Relaxed structures from a DFT study of Rh on Mo's site in free-standing monolayer 2H-MoTe2

They can include metastable forms and reference structures, such as a clean host or a free molecule. Learned potentials proposed many of the starting structures, and made any amorphous part.

A slab (Mo35RhTe72, charge -1), relaxed in r2SCAN+rVV10:
108
Lattice="21.2375 0 0 -10.6187 18.3922 0 0 0 20" pbc="T T F"
Te -1.76 5.138 8.148
Te 1.76 5.138 8.148
Te -5.221 17.334 8.141
Te 5.221 17.334 8.142
Te 3.56 2.043 8.218
Te 7.091 2.033 8.214
Te 10.619 2.044 8.203
Te 14.146 2.033 8.214
Te 17.678 2.042 8.218
Te 5.299 5.117 8.219
Te 8.846 5.112 8.211
Te 12.392 5.112 8.211
Te 15.938 5.117 8.22
Te -3.542 8.182 8.205
Te 0 8.169 8.228
Te 3.542 8.182 8.205
Te 7.082 8.182 8.204
Te 10.619 8.183 8.209
Te 14.156 8.182 8.204
Te -5.304 11.239 8.204
Te -1.765 11.235 8.199
Te 1.765 11.235 8.199
Te 5.304 11.239 8.204
Te 8.848 11.256 8.213
Te 12.39 11.256 8.213
Te -7.05 14.305 8.198
Te -3.522 14.291 8.214
Te 0 14.29 8.198
Te 3.522 14.291 8.214
Te 7.05 14.305 8.198
Te 10.619 14.335 8.208
Te -1.747 17.359 8.202
Te 1.747 17.359 8.202
Te -8.757 17.394 8.273
Te 8.757 17.394 8.272
Te 0 1.888 8.416
Mo 10.619 0 10
Mo 5.332 3.068 10
Mo 8.859 3.063 10
Mo 12.379 3.063 10
Mo 15.906 3.068 10
Mo -1.844 3.2 10
Mo 1.844 3.2 10
Mo -3.5 6.146 10
Mo 0 6.094 10
Mo 3.5 6.146 10
Mo 7.079 6.147 10
Mo 10.619 6.137 10
Mo 14.159 6.147 10
Mo -5.314 9.201 10
Mo -1.782 9.208 10
Mo 1.782 9.208 10
Mo 5.314 9.201 10
Mo 8.848 9.207 10
Mo 12.39 9.207 10
Mo -3.529 12.245 10
Mo 3.529 12.245 10
Mo -7.061 12.27 10
Mo 0 12.254 10
Mo 7.061 12.269 10
Mo 10.619 12.288 10
Mo -8.806 15.302 10
Mo -5.285 15.338 10
Mo -1.748 15.318 10
Mo 1.749 15.318 10
Mo 5.285 15.337 10
Mo 8.806 15.302 10
Rh 10.618 18.071 10
Mo -6.854 18.364 10
Mo -3.514 18.356 10
Mo 3.515 18.356 10
Mo 6.855 18.364 10
Te 0 1.888 11.584
Te -8.758 17.394 11.727
Te 8.757 17.394 11.728
Te 3.56 2.043 11.782
Te 7.091 2.033 11.787
Te 10.619 2.044 11.798
Te 14.147 2.033 11.787
Te 17.678 2.042 11.782
Te 5.299 5.117 11.781
Te 8.846 5.112 11.79
Te 12.392 5.112 11.79
Te 15.938 5.117 11.781
Te -3.542 8.181 11.795
Te 0 8.168 11.772
Te 3.542 8.181 11.795
Te 7.082 8.182 11.797
Te 10.619 8.183 11.791
Te 14.156 8.182 11.797
Te -5.304 11.239 11.797
Te -1.765 11.235 11.802
Te 1.765 11.235 11.802
Te 5.304 11.238 11.797
Te 8.848 11.256 11.787
Te 12.39 11.256 11.787
Te -7.051 14.305 11.802
Te -3.522 14.291 11.786
Te 0 14.29 11.802
Te 3.522 14.291 11.786
Te 7.05 14.305 11.802
Te 10.619 14.335 11.792
Te -1.747 17.359 11.798
Te 1.747 17.359 11.798
Te -1.76 5.138 11.852
Te 1.76 5.138 11.851
Te -5.221 17.334 11.859
Te 5.221 17.334 11.859

A slab (Mo35RhTe72, charge -1), relaxed in rev-vdW-DF2:
108
Lattice="21.2289 0 0 -10.6145 18.3848 0 0 0 20" pbc="T T F"
Te -5.237 17.347 8.145
Te 5.238 17.347 8.146
Te 7.095 2.041 8.206
Te 10.615 2.047 8.189
Te 14.135 2.041 8.206
Te 3.598 2.062 8.157
Te 17.632 2.062 8.158
Te -1.766 5.081 8.159
Te 1.766 5.081 8.158
Te 5.308 5.128 8.204
Te 8.847 5.119 8.191
Te 12.383 5.119 8.191
Te 15.922 5.127 8.204
Te 0 8.135 8.22
Te -3.535 8.168 8.187
Te 3.536 8.168 8.187
Te 7.079 8.188 8.19
Te 10.615 8.19 8.196
Te 14.151 8.188 8.19
Te -5.299 11.235 8.191
Te -1.763 11.223 8.185
Te 1.764 11.223 8.185
Te 5.299 11.234 8.191
Te 8.845 11.263 8.198
Te 12.385 11.263 8.198
Te -7.045 14.3 8.172
Te -3.523 14.293 8.203
Te 0 14.283 8.185
Te 3.524 14.293 8.203
Te 7.045 14.3 8.172
Te 10.615 14.349 8.203
Te -1.747 17.355 8.183
Te 1.748 17.355 8.183
Te -8.732 17.394 8.256
Te 8.732 17.394 8.256
Te 0 1.836 8.413
Mo 10.615 -0.001 10
Mo 3.756 0.074 10
Mo 17.475 0.074 10
Mo 1.903 3.101 10
Mo 5.321 3.078 10
Mo 8.862 3.076 10
Mo 12.368 3.076 10
Mo 15.909 3.078 10
Mo 19.327 3.101 10
Mo -3.502 6.138 10
Mo 0.001 6.051 10
Mo 3.503 6.138 10
Mo 10.615 6.143 10
Mo 7.087 6.152 10
Mo 14.143 6.152 10
Mo -5.302 9.194 10
Mo -1.78 9.191 10
Mo 1.781 9.191 10
Mo 5.303 9.194 10
Mo 8.843 9.216 10
Mo 12.387 9.216 10
Mo -3.525 12.242 10
Mo 0 12.244 10
Mo 3.526 12.242 10
Mo -7.056 12.273 10
Mo 7.057 12.273 10
Mo 10.615 12.293 10
Mo -8.778 15.303 10
Mo -5.299 15.335 10
Mo -1.746 15.318 10
Mo 1.747 15.318 10
Mo 5.299 15.335 10
Mo 8.778 15.303 10
Rh 10.614 17.991 10
Mo -3.508 18.348 10
Mo 3.509 18.348 10
Te 0.001 1.836 11.587
Te -8.732 17.395 11.743
Te 8.732 17.394 11.744
Te 7.095 2.041 11.794
Te 10.615 2.047 11.811
Te 14.135 2.041 11.794
Te 3.597 2.062 11.842
Te 17.632 2.062 11.843
Te -1.766 5.081 11.841
Te 1.767 5.08 11.841
Te 5.308 5.128 11.796
Te 8.847 5.119 11.809
Te 12.383 5.119 11.809
Te 15.922 5.128 11.796
Te 0 8.135 11.781
Te -3.535 8.168 11.813
Te 3.536 8.168 11.813
Te 7.079 8.188 11.811
Te 10.615 8.19 11.805
Te 14.151 8.188 11.811
Te -5.299 11.235 11.81
Te -1.763 11.223 11.815
Te 1.764 11.223 11.815
Te 5.299 11.234 11.81
Te 8.845 11.263 11.803
Te 12.385 11.263 11.803
Te -7.045 14.3 11.828
Te -3.523 14.293 11.797
Te 0 14.283 11.816
Te 3.524 14.293 11.797
Te 7.045 14.3 11.828
Te 10.615 14.349 11.798
Te -1.747 17.355 11.818
Te 1.748 17.355 11.818
Te -5.237 17.347 11.855
Te 5.238 17.347 11.855

A slab (Mo35RhTe72, charge -2, net moment 1 μB), relaxed in r2SCAN+rVV10:
108
Lattice="21.2375 0 0 -10.6187 18.3922 0 0 0 20" pbc="T T F"
Te -1.75 5.194 8.12
Te 1.755 5.178 8.144
Te -5.245 17.329 8.137
Te 5.217 17.316 8.124
Te 3.523 2.034 8.233
Te 7.076 2.028 8.216
Te 10.622 2.043 8.2
Te 14.172 2.028 8.211
Te 5.289 5.111 8.219
Te 8.844 5.105 8.21
Te 12.402 5.102 8.216
Te 15.959 5.104 8.219
Te -3.539 8.19 8.208
Te 0.003 8.201 8.217
Te 3.541 8.191 8.202
Te 7.079 8.175 8.204
Te 10.621 8.176 8.208
Te 14.163 8.172 8.201
Te -5.298 11.233 8.197
Te -1.764 11.246 8.192
Te 1.761 11.246 8.195
Te 5.299 11.235 8.199
Te 8.844 11.249 8.213
Te 12.398 11.249 8.218
Te -7.034 14.288 8.169
Te -3.524 14.293 8.216
Te -0.004 14.296 8.19
Te 3.513 14.286 8.208
Te 7.033 14.292 8.189
Te 10.615 14.319 8.208
Te -1.756 17.362 8.199
Te 1.75 17.362 8.208
Te 17.752 2.014 8.271
Te -8.817 17.374 8.311
Te 8.78 17.369 8.28
Te 0.001 1.985 8.397
Mo 10.611 0.002 9.997
Mo 12.392 3.047 9.998
Mo 5.315 3.064 9.998
Mo 8.857 3.056 9.998
Mo 15.924 3.06 10
Mo -1.78 3.31 10.001
Mo 1.828 3.255 10.001
Mo -0.007 6.149 9.999
Mo 7.073 6.137 9.998
Mo 10.62 6.129 9.998
Mo 14.178 6.137 9.998
Mo -3.488 6.153 9.999
Mo 3.499 6.162 9.998
Mo -5.313 9.202 9.997
Mo -1.774 9.226 9.997
Mo 1.78 9.223 9.997
Mo 5.31 9.202 9.997
Mo 8.846 9.198 9.997
Mo 12.398 9.192 9.997
Mo -3.526 12.241 9.996
Mo 3.525 12.245 9.996
Mo -7.039 12.27 9.997
Mo -0.004 12.265 9.996
Mo 7.047 12.262 9.997
Mo 10.617 12.269 9.997
Mo -8.768 15.214 9.998
Mo -5.295 15.332 9.997
Mo -1.746 15.321 9.996
Mo 1.743 15.311 9.996
Mo 5.265 15.33 9.998
Mo 8.785 15.25 9.999
Rh 10.575 18.225 10.002
Mo -6.876 18.337 9.999
Mo -3.53 18.347 9.997
Mo 6.855 18.275 10
Mo 3.533 18.353 9.998
Te 0.001 1.987 11.607
Te 17.75 2.014 11.73
Te -8.814 17.372 11.689
Te 8.778 17.366 11.721
Te 3.525 2.033 11.766
Te 7.077 2.027 11.779
Te 10.621 2.042 11.795
Te 14.17 2.027 11.787
Te 5.289 5.112 11.778
Te 8.844 5.105 11.785
Te 12.401 5.102 11.78
Te 15.958 5.105 11.78
Te -3.539 8.192 11.788
Te 0.003 8.203 11.779
Te 3.541 8.193 11.793
Te 7.079 8.175 11.79
Te 10.621 8.176 11.786
Te 14.163 8.173 11.794
Te -5.297 11.234 11.796
Te -1.764 11.247 11.801
Te 1.761 11.247 11.798
Te 5.298 11.235 11.795
Te 8.843 11.249 11.782
Te 12.399 11.25 11.776
Te -7.032 14.287 11.825
Te -3.523 14.293 11.776
Te -0.004 14.296 11.801
Te 3.512 14.285 11.786
Te 7.032 14.291 11.806
Te 10.616 14.318 11.788
Te -1.756 17.361 11.794
Te 1.749 17.36 11.786
Te -1.75 5.196 11.88
Te 1.755 5.18 11.855
Te -5.243 17.328 11.858
Te 5.216 17.315 11.874

A slab (Mo35RhTe72, charge -2, net moment 1 μB), relaxed in rev-vdW-DF2:
108
Lattice="21.2289 0 0 -10.6145 18.3848 0 0 0 20" pbc="T T F"
Te -1.75 5.157 8.097
Te -5.254 17.35 8.145
Te 5.212 17.31 8.098
Te 7.091 2.038 8.209
Te 10.625 2.042 8.188
Te 14.167 2.024 8.2
Te 17.721 2.014 8.245
Te 3.577 2.06 8.163
Te 1.757 5.112 8.161
Te 5.301 5.122 8.207
Te 8.853 5.11 8.193
Te 12.407 5.102 8.202
Te 15.958 5.105 8.208
Te -3.535 8.183 8.195
Te 0.002 8.169 8.216
Te 3.533 8.176 8.186
Te 7.08 8.179 8.194
Te 10.622 8.177 8.197
Te 14.162 8.174 8.188
Te -5.302 11.24 8.187
Te -1.769 11.239 8.181
Te 1.756 11.235 8.184
Te 5.295 11.23 8.189
Te 8.843 11.252 8.198
Te 12.388 11.251 8.204
Te -7.057 14.303 8.173
Te -3.534 14.298 8.206
Te -0.011 14.288 8.181
Te 3.511 14.282 8.2
Te 7.036 14.291 8.184
Te 10.612 14.325 8.188
Te -1.757 17.356 8.182
Te 1.747 17.353 8.196
Te -8.767 17.393 8.266
Te 8.732 17.36 8.251
Te -0.013 1.894 8.421
Mo 10.602 0 10
Mo 3.734 0.06 10
Mo 12.389 3.049 10
Mo 1.897 3.132 10
Mo 5.314 3.072 10
Mo 8.869 3.069 10
Mo 15.925 3.057 10
Mo -1.806 3.279 10
Mo -3.463 6.146 10
Mo -0.022 6.095 10
Mo 7.087 6.14 10
Mo 10.625 6.129 10
Mo 14.175 6.142 10
Mo 3.502 6.152 10
Mo -5.309 9.205 10
Mo -1.778 9.218 10
Mo 1.781 9.21 10
Mo 5.3 9.193 10
Mo 8.849 9.204 10
Mo 12.396 9.196 10
Mo -3.531 12.246 10
Mo 3.52 12.238 10
Mo -7.052 12.274 10
Mo -0.01 12.257 10
Mo 7.049 12.255 10
Mo 10.613 12.281 10
Mo -8.804 15.275 10
Mo -5.31 15.34 10
Mo -1.752 15.322 10
Mo 1.736 15.305 10
Mo 5.266 15.339 10
Mo 8.8 15.257 10
Rh 10.589 18.043 10
Mo -3.52 18.343 10
Mo 3.537 18.33 10
Mo 6.819 18.294 10
Te -0.013 1.894 11.578
Te -8.767 17.393 11.734
Te 8.732 17.36 11.749
Te 7.091 2.038 11.792
Te 10.625 2.042 11.813
Te 14.167 2.024 11.801
Te 17.721 2.014 11.755
Te 3.577 2.06 11.836
Te 1.757 5.112 11.839
Te 5.301 5.122 11.794
Te 8.853 5.11 11.807
Te 12.407 5.102 11.799
Te 15.958 5.105 11.793
Te -3.535 8.183 11.806
Te 0.002 8.168 11.784
Te 3.533 8.176 11.815
Te 7.08 8.179 11.806
Te 10.622 8.177 11.803
Te 14.162 8.174 11.812
Te -5.302 11.24 11.813
Te -1.769 11.239 11.819
Te 1.756 11.235 11.816
Te 5.295 11.23 11.811
Te 8.843 11.252 11.802
Te 12.388 11.251 11.797
Te -7.057 14.303 11.827
Te -3.534 14.298 11.794
Te -0.011 14.288 11.82
Te 3.511 14.282 11.8
Te 7.036 14.291 11.816
Te 10.612 14.325 11.812
Te -1.757 17.356 11.818
Te 1.747 17.353 11.804
Te -1.75 5.157 11.903
Te -5.255 17.35 11.855
Te 5.212 17.31 11.902
